Relaxed structures from a DFT study of the aqueous cleavage of the As-O bond of As(OH)2-OAs(OH)2 (a cluster model of the native oxide of a III-V compound of As) by HF2⁻; 3 further explicit waters

They can include metastable forms and fragments. Learned potentials proposed many of the starting structures.

The reactants' complex (2 As, 2 F, 11 H and 8 O atoms, charge -1, singlet), relaxed in B3LYP-D4 in a continuum of water:
23
pbc="F F F"
O 1.259 -0.314 -1.938
As -0.201 -1.37 -2.218
O -1.318 -0.155 -2.94
O -0.923 -1.217 -0.559
As -0.644 -2.324 0.862
O 0.746 -1.398 1.607
O -1.911 -1.575 1.877
F 0.595 2.058 -0.841
F -1.664 1.925 -1.182
O 2.858 -1.618 -0.12
O 0.64 1.342 1.803
O -2.102 1.132 1.513
H 1.027 0.558 -1.527
H -1.497 0.593 -2.321
H 1.566 -1.542 1.063
H -1.991 -0.591 1.723
H -0.564 2.023 -1.012
H 2.367 -1.116 -0.817
H 3.616 -1.061 0.111
H 0.705 0.358 1.752
H 0.735 1.636 0.872
H -1.156 1.311 1.735
H -2.145 1.343 0.559

The products' complex (2 As, 2 F, 11 H and 8 O atoms, charge -1, singlet), relaxed in B3LYP-D4 in a continuum of water:
23
pbc="F F F"
O -0.94 -1.575 0.69
As -1.618 -2.256 -0.851
O -0.19 -3.205 -1.416
O -1.477 -0.8 -1.918
As -0.026 2.77 -1.207
O 0.678 3.269 0.338
O 0.488 1.065 -1.319
F -1.722 2.397 -0.536
F 1.393 -0.345 0.614
O -2.144 0.722 1.661
O 2.24 -1.939 -1.27
O 0.493 1.471 2.292
H -0.035 -1.164 0.609
H 0.679 -2.721 -1.373
H -0.738 -0.184 -1.692
H 0.854 0.624 -0.49
H 0.61 2.593 1.085
H -2.109 1.315 0.887
H -1.813 -0.14 1.313
H 2.908 -2.552 -0.929
H 2.026 -1.334 -0.512
H 0.913 0.738 1.777
H -0.467 1.253 2.244
